Relaxed point defects in Se3Bi2 (R-3m)

Each is one defect in a periodic cell, named by the atoms that it adds and removes. Nearby atoms may have rearranged, and its site needn't be the most stable one. Unless it was free, the lattice is the bulk crystal's, which may come from another functional.

One Se vacancy (Bi24Se35), relaxed in r2SCAN:
59
Lattice="12.4922 0 0 2.082 8.4144 10.093 -18.7383 -6.0103 10.093" pbc="T T T"
Se 10.421 1.203 3.437
Se 2.06 1.209 3.452
Se 6.247 1.193 3.482
Se -6.246 -3.592 6.591
Se -10.433 -3.549 6.624
Se -2.057 -3.548 6.622
Se -4.108 0 6.626
Se 4.116 -0.005 6.632
Se 2.047 3.558 6.627
Se 6.243 3.603 6.588
Se 10.443 3.56 6.628
Bi -12.492 -4.798 8.115
Bi -8.341 -4.791 8.127
Bi -4.147 -4.778 8.124
Bi -6.237 -1.189 8.137
Bi -4.16 2.399 8.116
Bi 4.159 2.398 8.119
Bi 2.072 5.987 8.132
Bi 6.242 6.019 8.141
Bi 10.425 5.988 8.144
Bi -1.943 -1.109 8.179
Bi 1.982 -1.14 8.208
Bi -0.007 2.236 8.171
Se -8.366 -2.373 10.035
Se -12.498 -2.382 10.097
Se -4.138 -2.383 10.052
Se -6.247 1.196 10.1
Se -2.062 1.189 10.092
Se 2.06 1.198 10.105
Se 0.002 4.778 10.068
Se 4.158 4.81 10.092
Se 8.331 4.809 10.098
Bi -14.581 -3.61 12.049
Bi -10.401 -3.625 12.049
Bi -6.246 -3.591 11.957
Bi -8.324 0.016 12.039
Bi -4.176 0.008 12.032
Bi -6.246 3.612 12.02
Bi -2.089 3.615 12.047
Bi -0.001 7.183 11.968
Bi 4.167 7.212 11.997
Bi 8.32 7.206 12.005
Bi 0 -0.005 12.083
Bi 2.084 3.616 12.055
Se -14.595 -1.213 13.594
Se -10.392 -1.213 13.59
Se -6.246 -1.197 13.551
Se -8.322 2.411 13.586
Se -4.17 2.408 13.58
Se 0 2.418 13.598
Se -2.078 6.003 13.554
Se 2.08 6.023 13.559
Se 6.242 6.019 13.559
Se -14.574 1.201 16.696
Se -10.408 1.2 16.693
Se -6.252 1.195 16.69
Se -12.498 2.407 20.177
Se -8.321 2.404 20.169
Se -4.168 2.413 20.152
